Relaxed crystal structures

WRh2 (Pnma), relaxed in r2SCAN:
{"group": "Pnma", "cell": {"a": 4.774, "b": 4.344, "c": 8.262}, "sites": [["W", "4c", 0.1704, 0.25, 0.1545], ["Rh", "4c", 0.1571, 0.25, 0.8285], ["Rh", "4c", 0.1665, 0.25, 0.4917]]}

W23RuRh48 (Pm), relaxed in r2SCAN:
{"group": "Pm", "cell": {"a": 9.531, "b": 13.037, "c": 9.532, "beta": 119.96}, "sites": [["W", "1a", 0, 0, 0], ["W", "1a", 0.1541, 0, 0.8093], ["W", "1a", 0.4992, 0, 0.9998], ["W", "1a", 0.6544, 0, 0.8094], ["W", "1b", 0.3279, 0.5, 0.4974], ["W", "1b", 0.4897, 0.5, 0.3107], ["W", "1b", 0.9795, 0.5, 0.3135], ["W", "2c", 0.0003, 0.3341, 0.9995], ["W", "2c", 0.1546, 0.3335, 0.8092], ["W", "2c", 0.3289, 0.1668, 0.4994], ["W", "2c", 0.484, 0.167, 0.3092], ["W", "2c", 0.4986, 0.3331, 0.9992], ["W", "2c", 0.654, 0.3337, 0.8095], ["W", "2c", 0.829, 0.1663, 0.5003], ["W", "2c", 0.9837, 0.1672, 0.3095], ["Ru", "1b", 0.823, 0.5, 0.4922], ["Rh", "1a", 0.1558, 0, 0.3258], ["Rh", "1a", 0.321, 0, 0.1467], ["Rh", "1a", 0.3292, 0, 0.6627], ["Rh", "1a", 0.4848, 0, 0.4834], ["Rh", "1a", 0.6562, 0, 0.3263], ["Rh", "1a", 0.821, 0, 0.1458], ["Rh", "1a", 0.8293, 0, 0.6633], ["Rh", "1a", 0.9846, 0, 0.4831], ["Rh", "1b", 0.1545, 0.5, 0.6446], ["Rh", "1b", 0.1621, 0.5, 0.162], ["Rh", "1b", 0.3267, 0.5, 0.9831], ["Rh", "1b", 0.4975, 0.5, 0.8245], ["Rh", "1b", 0.6532, 0.5, 0.6466], ["Rh", "1b", 0.6599, 0.5, 0.161], ["Rh", "1b", 0.8277, 0.5, 0.984], ["Rh", "1b", 0.9981, 0.5, 0.8247], ["Rh", "2c", 0.1547, 0.1668, 0.6459], ["Rh", "2c", 0.1547, 0.3343, 0.3256], ["Rh", "2c", 0.1624, 0.167, 0.1627], ["Rh", "2c", 0.3214, 0.3338, 0.1466], ["Rh", "2c", 0.3268, 0.1666, 0.9831], ["Rh", "2c", 0.3291, 0.3334, 0.6618], ["Rh", "2c", 0.4849, 0.3334, 0.4829], ["Rh", "2c", 0.4985, 0.1666, 0.8256], ["Rh", "2c", 0.6546, 0.1671, 0.6467], ["Rh", "2c", 0.6571, 0.3313, 0.3242], ["Rh", "2c", 0.6624, 0.1662, 0.1623], ["Rh", "2c", 0.8205, 0.3332, 0.1464], ["Rh", "2c", 0.8275, 0.1668, 0.9831], ["Rh", "2c", 0.8283, 0.3344, 0.6615], ["Rh", "2c", 0.9833, 0.3322, 0.4843], ["Rh", "2c", 0.9981, 0.1674, 0.8256]]}

W23Rh48Ge (Pm), relaxed in r2SCAN:
{"group": "Pm", "cell": {"a": 9.531, "b": 13.045, "c": 9.536, "beta": 119.98}, "sites": [["W", "1a", 0, 0, 0], ["W", "1a", 0.0004, 0, 0.5005], ["W", "1a", 0.1913, 0, 0.3457], ["W", "1a", 0.1921, 0, 0.846], ["W", "1b", 0.5022, 0.5, 0.6705], ["W", "1b", 0.6885, 0.5, 0.0158], ["W", "1b", 0.6917, 0.5, 0.516], ["W", "2c", 0.0009, 0.3333, 0.001], ["W", "2c", 0.0007, 0.3338, 0.5], ["W", "2c", 0.1915, 0.3335, 0.3456], ["W", "2c", 0.1916, 0.3333, 0.8454], ["W", "2c", 0.5002, 0.1671, 0.1712], ["W", "2c", 0.5007, 0.1666, 0.6705], ["W", "2c", 0.6906, 0.1671, 0.0157], ["W", "2c", 0.6922, 0.1668, 0.5161], ["Rh", "1a", 0.3372, 0, 0.1706], ["Rh", "1a", 0.3376, 0, 0.6707], ["Rh", "1a", 0.518, 0, 0.0154], ["Rh", "1a", 0.5182, 0, 0.5159], ["Rh", "1a", 0.6742, 0, 0.3438], ["Rh", "1a", 0.6744, 0, 0.8441], ["Rh", "1a", 0.8539, 0, 0.1791], ["Rh", "1a", 0.8549, 0, 0.6794], ["Rh", "1b", 0.0177, 0.5, 0.1733], ["Rh", "1b", 0.0182, 0.5, 0.6729], ["Rh", "1b", 0.1734, 0.5, 0], ["Rh", "1b", 0.1762, 0.5, 0.5021], ["Rh", "1b", 0.3547, 0.5, 0.3474], ["Rh", "1b", 0.3546, 0.5, 0.8441], ["Rh", "1b", 0.8372, 0.5, 0.3376], ["Rh", "1b", 0.84, 0.5, 0.8391], ["Rh", "2c", 0.0175, 0.1664, 0.1729], ["Rh", "2c", 0.0178, 0.1672, 0.6727], ["Rh", "2c", 0.1744, 0.1663, 0.5011], ["Rh", "2c", 0.1735, 0.1666, 0.0005], ["Rh", "2c", 0.3358, 0.3316, 0.1703], ["Rh", "2c", 0.3385, 0.3329, 0.6711], ["Rh", "2c", 0.354, 0.1661, 0.346], ["Rh", "2c", 0.355, 0.1665, 0.846], ["Rh", "2c", 0.5179, 0.3329, 0.5154], ["Rh", "2c", 0.5187, 0.3327, 0.0164], ["Rh", "2c", 0.6754, 0.3307, 0.3462], ["Rh", "2c", 0.6749, 0.334, 0.8437], ["Rh", "2c", 0.8374, 0.1666, 0.8373], ["Rh", "2c", 0.8379, 0.1661, 0.3369], ["Rh", "2c", 0.8543, 0.3334, 0.1793], ["Rh", "2c", 0.8545, 0.3339, 0.6798], ["Ge", "1b", 0.4996, 0.5, 0.1721]]}

W23Rh48P (Pm), no spin, relaxed in r2SCAN:
{"group": "Pm", "cell": {"a": 9.527, "b": 13.037, "c": 9.523, "beta": 119.88}, "sites": [["W", "1a", 0, 0, 0], ["W", "1a", 0.0007, 0, 0.5011], ["W", "1a", 0.1915, 0, 0.3461], ["W", "1a", 0.1923, 0, 0.8466], ["W", "1b", 0.5026, 0.5, 0.6716], ["W", "1b", 0.6875, 0.5, 0.0192], ["W", "1b", 0.6904, 0.5, 0.5112], ["W", "2c", 0.0005, 0.3335, 0.001], ["W", "2c", 0.0011, 0.3337, 0.5004], ["W", "2c", 0.1918, 0.3336, 0.3461], ["W", "2c", 0.1905, 0.3325, 0.8445], ["W", "2c", 0.5006, 0.1669, 0.1717], ["W", "2c", 0.501, 0.1665, 0.6707], ["W", "2c", 0.6905, 0.1673, 0.0165], ["W", "2c", 0.6923, 0.1671, 0.5162], ["Rh", "1a", 0.3373, 0, 0.1709], ["Rh", "1a", 0.3379, 0, 0.6715], ["Rh", "1a", 0.5179, 0, 0.0158], ["Rh", "1a", 0.518, 0, 0.5157], ["Rh", "1a", 0.6743, 0, 0.3439], ["Rh", "1a", 0.6746, 0, 0.8445], ["Rh", "1a", 0.8542, 0, 0.1795], ["Rh", "1a", 0.8547, 0, 0.6797], ["Rh", "1b", 0.017, 0.5, 0.173], ["Rh", "1b", 0.0178, 0.5, 0.6733], ["Rh", "1b", 0.173, 0.5, -0.0004], ["Rh", "1b", 0.1773, 0.5, 0.5027], ["Rh", "1b", 0.3563, 0.5, 0.3476], ["Rh", "1b", 0.3536, 0.5, 0.8446], ["Rh", "1b", 0.8399, 0.5, 0.3397], ["Rh", "1b", 0.8382, 0.5, 0.8386], ["Rh", "2c", 0.0178, 0.1664, 0.1733], ["Rh", "2c", 0.018, 0.1672, 0.6736], ["Rh", "2c", 0.1747, 0.1662, 0.5016], ["Rh", "2c", 0.1744, 0.167, 0.0016], ["Rh", "2c", 0.3371, 0.3338, 0.1704], ["Rh", "2c", 0.3387, 0.3328, 0.6713], ["Rh", "2c", 0.3542, 0.1666, 0.3459], ["Rh", "2c", 0.3557, 0.167, 0.8472], ["Rh", "2c", 0.5184, 0.3332, 0.5158], ["Rh", "2c", 0.5187, 0.3347, 0.0185], ["Rh", "2c", 0.6758, 0.3311, 0.3463], ["Rh", "2c", 0.6746, 0.3342, 0.8449], ["Rh", "2c", 0.8375, 0.1669, 0.838], ["Rh", "2c", 0.838, 0.1662, 0.3373], ["Rh", "2c", 0.8543, 0.3333, 0.18], ["Rh", "2c", 0.8541, 0.334, 0.6799], ["P", "1b", 0.4722, 0.5, 0.157]]}

VW23Rh48 (Pm), relaxed in r2SCAN:
{"group": "Pm", "cell": {"a": 9.534, "b": 13.027, "c": 9.534, "beta": 119.99}, "sites": [["V", "1a", 0, 0, 0], ["W", "1a", 0.1527, 0, 0.3448], ["W", "1a", 0.4986, 0, 0.5021], ["W", "1a", 0.6556, 0, 0.8485], ["W", "1b", 0.1687, 0.5, 0.6718], ["W", "1b", 0.3231, 0.5, 0.0172], ["W", "1b", 0.6686, 0.5, 0.1716], ["W", "1b", 0.8232, 0.5, 0.5171], ["W", "2c", 0.1531, 0.333, 0.3467], ["W", "2c", 0.1686, 0.1664, 0.6719], ["W", "2c", 0.3225, 0.1662, 0.0172], ["W", "2c", 0.4986, 0.3332, 0.5018], ["W", "2c", 0.6535, 0.3329, 0.8475], ["W", "2c", 0.6688, 0.1663, 0.1717], ["W", "2c", 0.8236, 0.1664, 0.5177], ["W", "2c", 0.9985, 0.3327, 0.0014], ["Rh", "1a", 0.1673, 0, 0.8455], ["Rh", "1a", 0.3226, 0, 0.1802], ["Rh", "1a", 0.3317, 0, 0.6723], ["Rh", "1a", 0.4964, 0, 0.0167], ["Rh", "1a", 0.6681, 0, 0.3452], ["Rh", "1a", 0.8244, 0, 0.682], ["Rh", "1a", 0.8326, 0, 0.1714], ["Rh", "1a", 0.9964, 0, 0.5167], ["Rh", "1b", 0.1537, 0.5, 0.1738], ["Rh", "1b", 0.3253, 0.5, 0.5022], ["Rh", "1b", 0.49, 0.5, 0.8467], ["Rh", "1b", 0.4981, 0.5, 0.3384], ["Rh", "1b", 0.6538, 0.5, 0.6739], ["Rh", "1b", 0.8254, 0.5, 0.0023], ["Rh", "1b", 0.9901, 0.5, 0.3466], ["Rh", "1b", 0.9982, 0.5, 0.8385], ["Rh", "2c", 0.1523, 0.1655, 0.1729], ["Rh", "2c", 0.1679, 0.3331, 0.8449], ["Rh", "2c", 0.3232, 0.3331, 0.1803], ["Rh", "2c", 0.3253, 0.1664, 0.5021], ["Rh", "2c", 0.3318, 0.3332, 0.672], ["Rh", "2c", 0.49, 0.1665, 0.8467], ["Rh", "2c", 0.4965, 0.3332, 0.0166], ["Rh", "2c", 0.498, 0.1665, 0.3386], ["Rh", "2c", 0.654, 0.1665, 0.6741], ["Rh", "2c", 0.668, 0.3332, 0.3449], ["Rh", "2c", 0.8236, 0.3333, 0.6802], ["Rh", "2c", 0.8257, 0.1663, 0.0018], ["Rh", "2c", 0.8318, 0.3332, 0.1721], ["Rh", "2c", 0.99, 0.1665, 0.3465], ["Rh", "2c", 0.9965, 0.3333, 0.5165], ["Rh", "2c", 0.9982, 0.1662, 0.8391]]}

W23Rh48Pt (Pm), no spin, relaxed in r2SCAN:
{"group": "Pm", "cell": {"a": 9.537, "b": 13.05, "c": 9.535, "beta": 119.98}, "sites": [["W", "1a", 0, 0, 0], ["W", "1a", 0.1536, 0, 0.8083], ["W", "1a", 0.4988, 0, 0.9994], ["W", "1a", 0.6544, 0, 0.8092], ["W", "1b", 0.3284, 0.5, 0.4963], ["W", "1b", 0.4882, 0.5, 0.3094], ["W", "1b", 0.9812, 0.5, 0.3138], ["W", "2c", -0.0003, 0.3339, 0.9986], ["W", "2c", 0.155, 0.3331, 0.8088], ["W", "2c", 0.329, 0.1667, 0.4989], ["W", "2c", 0.484, 0.1667, 0.3083], ["W", "2c", 0.4985, 0.333, 0.9985], ["W", "2c", 0.6538, 0.3335, 0.8091], ["W", "2c", 0.8287, 0.1663, 0.5003], ["W", "2c", 0.984, 0.1672, 0.3096], ["Pt", "1b", 0.822, 0.5, 0.4881], ["Rh", "1a", 0.1554, 0, 0.3252], ["Rh", "1a", 0.3205, 0, 0.1458], ["Rh", "1a", 0.3292, 0, 0.6625], ["Rh", "1a", 0.4841, 0, 0.4827], ["Rh", "1a", 0.6558, 0, 0.3261], ["Rh", "1a", 0.821, 0, 0.1454], ["Rh", "1a", 0.8295, 0, 0.6635], ["Rh", "1a", 0.9847, 0, 0.4828], ["Rh", "1b", 0.1569, 0.5, 0.6445], ["Rh", "1b", 0.1607, 0.5, 0.1593], ["Rh", "1b", 0.326, 0.5, 0.9822], ["Rh", "1b", 0.4968, 0.5, 0.8244], ["Rh", "1b", 0.6503, 0.5, 0.6492], ["Rh", "1b", 0.658, 0.5, 0.1592], ["Rh", "1b", 0.827, 0.5, 0.9836], ["Rh", "1b", 0.9979, 0.5, 0.8246], ["Rh", "2c", 0.1549, 0.1667, 0.6451], ["Rh", "2c", 0.1549, 0.3349, 0.3244], ["Rh", "2c", 0.1624, 0.167, 0.1626], ["Rh", "2c", 0.3204, 0.3341, 0.1454], ["Rh", "2c", 0.3267, 0.1668, 0.9825], ["Rh", "2c", 0.3292, 0.3331, 0.661], ["Rh", "2c", 0.4847, 0.3328, 0.482], ["Rh", "2c", 0.4986, 0.1663, 0.8254], ["Rh", "2c", 0.6541, 0.1664, 0.6463], ["Rh", "2c", 0.6546, 0.3286, 0.3216], ["Rh", "2c", 0.6626, 0.1655, 0.1617], ["Rh", "2c", 0.8205, 0.3329, 0.1462], ["Rh", "2c", 0.8273, 0.1667, 0.9827], ["Rh", "2c", 0.8277, 0.3323, 0.6626], ["Rh", "2c", 0.9835, 0.3308, 0.4834], ["Rh", "2c", 0.9986, 0.1673, 0.8259]]}

W23Rh48Al (Pm), no spin, relaxed in r2SCAN:
{"group": "Pm", "cell": {"a": 9.534, "b": 13.039, "c": 9.541, "beta": 120.04}, "sites": [["W", "1a", 0, 0, 0], ["W", "1a", 0.0002, 0, 0.5003], ["W", "1a", 0.1912, 0, 0.3456], ["W", "1a", 0.192, 0, 0.8458], ["W", "1b", 0.5021, 0.5, 0.6704], ["W", "1b", 0.6884, 0.5, 0.0154], ["W", "1b", 0.691, 0.5, 0.5149], ["W", "2c", 0.0008, 0.3334, 0.0009], ["W", "2c", 0.0003, 0.3339, 0.4999], ["W", "2c", 0.1913, 0.3336, 0.3453], ["W", "2c", 0.1927, 0.334, 0.8466], ["W", "2c", 0.5, 0.1677, 0.1709], ["W", "2c", 0.5005, 0.1667, 0.6704], ["W", "2c", 0.6906, 0.1671, 0.0157], ["W", "2c", 0.6919, 0.167, 0.5158], ["Rh", "1a", 0.3371, 0, 0.1705], ["Rh", "1a", 0.3374, 0, 0.6705], ["Rh", "1a", 0.518, 0, 0.0154], ["Rh", "1a", 0.5183, 0, 0.516], ["Rh", "1a", 0.674, 0, 0.3438], ["Rh", "1a", 0.6742, 0, 0.844], ["Rh", "1a", 0.8538, 0, 0.1789], ["Rh", "1a", 0.8549, 0, 0.6793], ["Rh", "1b", 0.0177, 0.5, 0.1732], ["Rh", "1b", 0.0181, 0.5, 0.6727], ["Rh", "1b", 0.1737, 0.5, 0.0005], ["Rh", "1b", 0.1756, 0.5, 0.502], ["Rh", "1b", 0.3539, 0.5, 0.3472], ["Rh", "1b", 0.3552, 0.5, 0.8446], ["Rh", "1b", 0.836, 0.5, 0.3367], ["Rh", "1b", 0.8396, 0.5, 0.8386], ["Rh", "2c", 0.0174, 0.1665, 0.1727], ["Rh", "2c", 0.0176, 0.1673, 0.6723], ["Rh", "2c", 0.1741, 0.1664, 0.5008], ["Rh", "2c", 0.1731, 0.1665, 0], ["Rh", "2c", 0.3355, 0.3314, 0.1705], ["Rh", "2c", 0.3385, 0.333, 0.6712], ["Rh", "2c", 0.354, 0.166, 0.3462], ["Rh", "2c", 0.3547, 0.1663, 0.8457], ["Rh", "2c", 0.5178, 0.3331, 0.5153], ["Rh", "2c", 0.5189, 0.3327, 0.0163], ["Rh", "2c", 0.6745, 0.3313, 0.3456], ["Rh", "2c", 0.6747, 0.3338, 0.8434], ["Rh", "2c", 0.8372, 0.1665, 0.837], ["Rh", "2c", 0.8375, 0.1662, 0.3368], ["Rh", "2c", 0.854, 0.3334, 0.1792], ["Rh", "2c", 0.8547, 0.3338, 0.6799], ["Al", "1b", 0.4978, 0.5, 0.1695]]}

ScW23Rh48 (Pm), no spin, relaxed in r2SCAN:
{"group": "Pm", "cell": {"a": 9.545, "b": 13.05, "c": 9.553, "beta": 119.93}, "sites": [["Sc", "1a", 0.0018, 0, 0.0004], ["W", "1a", 0.1557, 0, 0.3508], ["W", "1a", 0.4993, 0, 0.5028], ["W", "1a", 0.6494, 0, 0.8461], ["W", "1b", 0.1689, 0.5, 0.6715], ["W", "1b", 0.3234, 0.5, 0.0179], ["W", "1b", 0.6687, 0.5, 0.1716], ["W", "1b", 0.8234, 0.5, 0.5174], ["W", "2c", 0.1534, 0.3335, 0.3471], ["W", "2c", 0.1678, 0.1672, 0.6707], ["W", "2c", 0.3214, 0.1658, 0.0178], ["W", "2c", 0.4986, 0.3334, 0.5015], ["W", "2c", 0.6528, 0.3334, 0.8475], ["W", "2c", 0.6688, 0.1665, 0.1717], ["W", "2c", 0.8234, 0.1668, 0.5169], ["W", "2c", 0.9983, 0.3324, 0.0011], ["Rh", "1a", 0.1698, 0, 0.8424], ["Rh", "1a", 0.3277, 0, 0.1846], ["Rh", "1a", 0.3308, 0, 0.6716], ["Rh", "1a", 0.4961, 0, 0.0168], ["Rh", "1a", 0.6667, 0, 0.3442], ["Rh", "1a", 0.8203, 0, 0.6734], ["Rh", "1a", 0.8293, 0, 0.1718], ["Rh", "1a", 0.9952, 0, 0.5157], ["Rh", "1b", 0.1534, 0.5, 0.174], ["Rh", "1b", 0.3252, 0.5, 0.502], ["Rh", "1b", 0.4895, 0.5, 0.8473], ["Rh", "1b", 0.4987, 0.5, 0.339], ["Rh", "1b", 0.6528, 0.5, 0.674], ["Rh", "1b", 0.8252, 0.5, 0.0017], ["Rh", "1b", 0.9904, 0.5, 0.3469], ["Rh", "1b", 0.9983, 0.5, 0.8382], ["Rh", "2c", 0.1553, 0.1692, 0.177], ["Rh", "2c", 0.1696, 0.3342, 0.8449], ["Rh", "2c", 0.324, 0.3342, 0.1803], ["Rh", "2c", 0.3263, 0.1671, 0.5036], ["Rh", "2c", 0.332, 0.3337, 0.672], ["Rh", "2c", 0.4881, 0.1667, 0.8464], ["Rh", "2c", 0.497, 0.333, 0.0171], ["Rh", "2c", 0.4983, 0.1675, 0.3392], ["Rh", "2c", 0.6541, 0.1668, 0.6746], ["Rh", "2c", 0.6684, 0.3339, 0.3449], ["Rh", "2c", 0.8222, 0.3344, 0.6792], ["Rh", "2c", 0.8216, 0.1698, 0.0004], ["Rh", "2c", 0.8324, 0.3344, 0.1728], ["Rh", "2c", 0.9899, 0.1665, 0.3458], ["Rh", "2c", 0.9964, 0.3335, 0.5165], ["Rh", "2c", 0.9984, 0.1703, 0.8343]]}

TiW23Rh48 (Pm), relaxed in r2SCAN:
{"group": "Pm", "cell": {"a": 9.538, "b": 13.036, "c": 9.542, "beta": 119.95}, "sites": [["Ti", "1a", 0, 0, 0], ["W", "1a", 0.1522, 0, 0.3476], ["W", "1a", 0.497, 0, 0.5021], ["W", "1a", 0.6511, 0, 0.8471], ["W", "1b", 0.1668, 0.5, 0.6714], ["W", "1b", 0.3212, 0.5, 0.0173], ["W", "1b", 0.6667, 0.5, 0.1714], ["W", "1b", 0.8213, 0.5, 0.517], ["W", "2c", 0.1512, 0.3332, 0.3466], ["W", "2c", 0.1663, 0.1668, 0.6711], ["W", "2c", 0.3201, 0.166, 0.0172], ["W", "2c", 0.4966, 0.3333, 0.5014], ["W", "2c", 0.6512, 0.3331, 0.8472], ["W", "2c", 0.667, 0.1663, 0.1714], ["W", "2c", 0.8216, 0.1665, 0.5172], ["W", "2c", 0.9964, 0.3325, 0.0011], ["Rh", "1a", 0.1664, 0, 0.8441], ["Rh", "1a", 0.3228, 0, 0.1816], ["Rh", "1a", 0.3295, 0, 0.6718], ["Rh", "1a", 0.4944, 0, 0.0165], ["Rh", "1a", 0.6657, 0, 0.3446], ["Rh", "1a", 0.8207, 0, 0.6784], ["Rh", "1a", 0.8296, 0, 0.1713], ["Rh", "1a", 0.994, 0, 0.5161], ["Rh", "1b", 0.1516, 0.5, 0.1737], ["Rh", "1b", 0.3233, 0.5, 0.5018], ["Rh", "1b", 0.4878, 0.5, 0.8467], ["Rh", "1b", 0.4963, 0.5, 0.3383], ["Rh", "1b", 0.6513, 0.5, 0.6738], ["Rh", "1b", 0.8233, 0.5, 0.0018], ["Rh", "1b", 0.9882, 0.5, 0.3465], ["Rh", "1b", 0.9963, 0.5, 0.8382], ["Rh", "2c", 0.1515, 0.1668, 0.1744], ["Rh", "2c", 0.1667, 0.3336, 0.8447], ["Rh", "2c", 0.3215, 0.3335, 0.18], ["Rh", "2c", 0.3238, 0.1667, 0.5025], ["Rh", "2c", 0.33, 0.3335, 0.6718], ["Rh", "2c", 0.4873, 0.1666, 0.8464], ["Rh", "2c", 0.4947, 0.3331, 0.0166], ["Rh", "2c", 0.4961, 0.1669, 0.3385], ["Rh", "2c", 0.652, 0.1667, 0.674], ["Rh", "2c", 0.6662, 0.3335, 0.3447], ["Rh", "2c", 0.8211, 0.3338, 0.6796], ["Rh", "2c", 0.8219, 0.1677, 0.0007], ["Rh", "2c", 0.8301, 0.3337, 0.1722], ["Rh", "2c", 0.988, 0.1665, 0.346], ["Rh", "2c", 0.9945, 0.3334, 0.5163], ["Rh", "2c", 0.9964, 0.168, 0.8368]]}

W23Rh48Si (Pm), relaxed in r2SCAN:
{"group": "Pm", "cell": {"a": 9.525, "b": 13.035, "c": 9.531, "beta": 119.97}, "sites": [["W", "1a", 0, 0, 0], ["W", "1a", 0.0003, 0, 0.5005], ["W", "1a", 0.1913, 0, 0.3457], ["W", "1a", 0.192, 0, 0.846], ["W", "1b", 0.5021, 0.5, 0.6706], ["W", "1b", 0.6875, 0.5, 0.0166], ["W", "1b", 0.69, 0.5, 0.5131], ["W", "2c", 0.0004, 0.3339, 0.4998], ["W", "2c", 0.0008, 0.3336, 0.0008], ["W", "2c", 0.1913, 0.3334, 0.8453], ["W", "2c", 0.1916, 0.3337, 0.3453], ["W", "2c", 0.5002, 0.1674, 0.1711], ["W", "2c", 0.5006, 0.1667, 0.6705], ["W", "2c", 0.6905, 0.1673, 0.0159], ["W", "2c", 0.6919, 0.167, 0.5158], ["Rh", "1a", 0.3373, 0, 0.1706], ["Rh", "1a", 0.3375, 0, 0.671], ["Rh", "1a", 0.5178, 0, 0.0153], ["Rh", "1a", 0.518, 0, 0.5157], ["Rh", "1a", 0.6741, 0, 0.3437], ["Rh", "1a", 0.6743, 0, 0.8441], ["Rh", "1a", 0.8537, 0, 0.1791], ["Rh", "1a", 0.8546, 0, 0.6793], ["Rh", "1b", 0.0176, 0.5, 0.173], ["Rh", "1b", 0.0179, 0.5, 0.6726], ["Rh", "1b", 0.1752, 0.5, 0.0008], ["Rh", "1b", 0.1759, 0.5, 0.5015], ["Rh", "1b", 0.3544, 0.5, 0.8452], ["Rh", "1b", 0.3563, 0.5, 0.346], ["Rh", "1b", 0.8351, 0.5, 0.3361], ["Rh", "1b", 0.8396, 0.5, 0.8386], ["Rh", "2c", 0.0175, 0.1665, 0.1729], ["Rh", "2c", 0.0177, 0.1673, 0.6728], ["Rh", "2c", 0.1743, 0.1665, 0.5012], ["Rh", "2c", 0.1738, 0.1668, 0.0007], ["Rh", "2c", 0.3369, 0.3327, 0.1702], ["Rh", "2c", 0.3384, 0.3332, 0.6712], ["Rh", "2c", 0.3539, 0.1664, 0.3458], ["Rh", "2c", 0.3553, 0.1669, 0.8465], ["Rh", "2c", 0.5177, 0.333, 0.5155], ["Rh", "2c", 0.5185, 0.3346, 0.0178], ["Rh", "2c", 0.6741, 0.332, 0.3451], ["Rh", "2c", 0.6745, 0.3341, 0.8439], ["Rh", "2c", 0.8373, 0.1668, 0.8373], ["Rh", "2c", 0.8376, 0.1665, 0.337], ["Rh", "2c", 0.8542, 0.3334, 0.1793], ["Rh", "2c", 0.8541, 0.334, 0.6794], ["Si", "1b", 0.4951, 0.5, 0.1687]]}

W23Rh48Si (Pm), relaxed in PBEsol:
{"group": "Pm", "cell": {"a": 9.481, "b": 12.985, "c": 9.485, "beta": 119.95}, "sites": [["W", "1a", 0, 0, 0], ["W", "1a", 0.1549, 0, 0.8099], ["W", "1a", 0.4997, 0, 0.9994], ["W", "1a", 0.6554, 0, 0.8102], ["W", "1b", 0.1701, 0.5, 0.4961], ["W", "1b", 0.6668, 0.5, 0.4981], ["W", "1b", 0.825, 0.5, 0.312], ["W", "2c", 0.1557, 0.3335, 0.8107], ["W", "2c", 0.1694, 0.1672, 0.4987], ["W", "2c", 0.3254, 0.1673, 0.3101], ["W", "2c", 0.4994, 0.3337, 0.9997], ["W", "2c", 0.6547, 0.3339, 0.8102], ["W", "2c", 0.6693, 0.167, 0.5], ["W", "2c", 0.8249, 0.1666, 0.3105], ["W", "2c", 0.9995, 0.3335, 0.9995], ["Rh", "1a", 0.1685, 0, 0.3265], ["Rh", "1a", 0.3252, 0, 0.1471], ["Rh", "1a", 0.3329, 0, 0.6619], ["Rh", "1a", 0.4973, 0, 0.4835], ["Rh", "1a", 0.6689, 0, 0.3266], ["Rh", "1a", 0.8256, 0, 0.1474], ["Rh", "1a", 0.8331, 0, 0.6626], ["Rh", "1a", 0.9976, 0, 0.4837], ["Rh", "1b", 0.1561, 0.5, 0.9844], ["Rh", "1b", 0.3278, 0.5, 0.8262], ["Rh", "1b", 0.4909, 0.5, 0.6456], ["Rh", "1b", 0.5, 0.5, 0.1641], ["Rh", "1b", 0.6568, 0.5, 0.9851], ["Rh", "1b", 0.8276, 0.5, 0.8265], ["Rh", "1b", 0.9931, 0.5, 0.6492], ["Rh", "1b", 0.9988, 0.5, 0.1624], ["Rh", "2c", 0.0001, 0.1669, 0.1633], ["Rh", "2c", 0.156, 0.1668, 0.9832], ["Rh", "2c", 0.1707, 0.3344, 0.3271], ["Rh", "2c", 0.3251, 0.3328, 0.1469], ["Rh", "2c", 0.3277, 0.1665, 0.8261], ["Rh", "2c", 0.333, 0.3334, 0.6623], ["Rh", "2c", 0.4916, 0.1665, 0.6474], ["Rh", "2c", 0.4985, 0.3321, 0.4835], ["Rh", "2c", 0.4995, 0.1663, 0.1621], ["Rh", "2c", 0.6564, 0.1665, 0.9837], ["Rh", "2c", 0.6685, 0.333, 0.3263], ["Rh", "2c", 0.8259, 0.3332, 0.1482], ["Rh", "2c", 0.8276, 0.1672, 0.8263], ["Rh", "2c", 0.8332, 0.334, 0.6622], ["Rh", "2c", 0.9919, 0.1667, 0.6471], ["Rh", "2c", 0.9974, 0.334, 0.4838], ["Si", "1b", 0.3229, 0.5, 0.3046]]}

W23OsRh48 (Pm), relaxed in r2SCAN:
{"group": "Pm", "cell": {"a": 9.531, "b": 13.039, "c": 9.533, "beta": 119.96}, "sites": [["W", "1a", 0, 0, 0], ["W", "1a", 0.1542, 0, 0.8094], ["W", "1a", 0.4993, 0, 0.9998], ["W", "1a", 0.6544, 0, 0.8095], ["W", "1b", 0.328, 0.5, 0.4979], ["W", "1b", 0.4894, 0.5, 0.3108], ["W", "1b", 0.9796, 0.5, 0.313], ["W", "2c", 0.0005, 0.334, 0.9996], ["W", "2c", 0.1551, 0.3332, 0.8098], ["W", "2c", 0.3289, 0.1668, 0.4995], ["W", "2c", 0.4839, 0.1669, 0.3093], ["W", "2c", 0.4987, 0.333, 0.9993], ["W", "2c", 0.654, 0.3336, 0.8095], ["W", "2c", 0.8292, 0.1661, 0.5002], ["W", "2c", 0.9838, 0.167, 0.3095], ["Os", "1b", 0.8237, 0.5, 0.4932], ["Rh", "1a", 0.1559, 0, 0.3258], ["Rh", "1a", 0.3211, 0, 0.1469], ["Rh", "1a", 0.3293, 0, 0.6628], ["Rh", "1a", 0.485, 0, 0.4836], ["Rh", "1a", 0.6563, 0, 0.3263], ["Rh", "1a", 0.821, 0, 0.1459], ["Rh", "1a", 0.8293, 0, 0.6632], ["Rh", "1a", 0.9848, 0, 0.4832], ["Rh", "1b", 0.1541, 0.5, 0.6452], ["Rh", "1b", 0.1623, 0.5, 0.1623], ["Rh", "1b", 0.3269, 0.5, 0.9834], ["Rh", "1b", 0.4977, 0.5, 0.8248], ["Rh", "1b", 0.6535, 0.5, 0.6465], ["Rh", "1b", 0.6604, 0.5, 0.1612], ["Rh", "1b", 0.8278, 0.5, 0.984], ["Rh", "1b", 0.9981, 0.5, 0.8245], ["Rh", "2c", 0.1547, 0.1668, 0.6461], ["Rh", "2c", 0.1548, 0.3342, 0.3257], ["Rh", "2c", 0.1624, 0.167, 0.1628], ["Rh", "2c", 0.3217, 0.3337, 0.147], ["Rh", "2c", 0.3269, 0.1665, 0.9833], ["Rh", "2c", 0.3292, 0.3334, 0.6621], ["Rh", "2c", 0.4848, 0.3333, 0.4832], ["Rh", "2c", 0.4985, 0.1667, 0.8256], ["Rh", "2c", 0.6547, 0.1672, 0.6468], ["Rh", "2c", 0.6575, 0.3317, 0.3245], ["Rh", "2c", 0.6624, 0.1664, 0.1624], ["Rh", "2c", 0.8206, 0.3332, 0.1462], ["Rh", "2c", 0.8275, 0.1667, 0.9831], ["Rh", "2c", 0.8284, 0.3347, 0.6613], ["Rh", "2c", 0.9838, 0.3323, 0.4846], ["Rh", "2c", 0.9981, 0.1673, 0.8255]]}
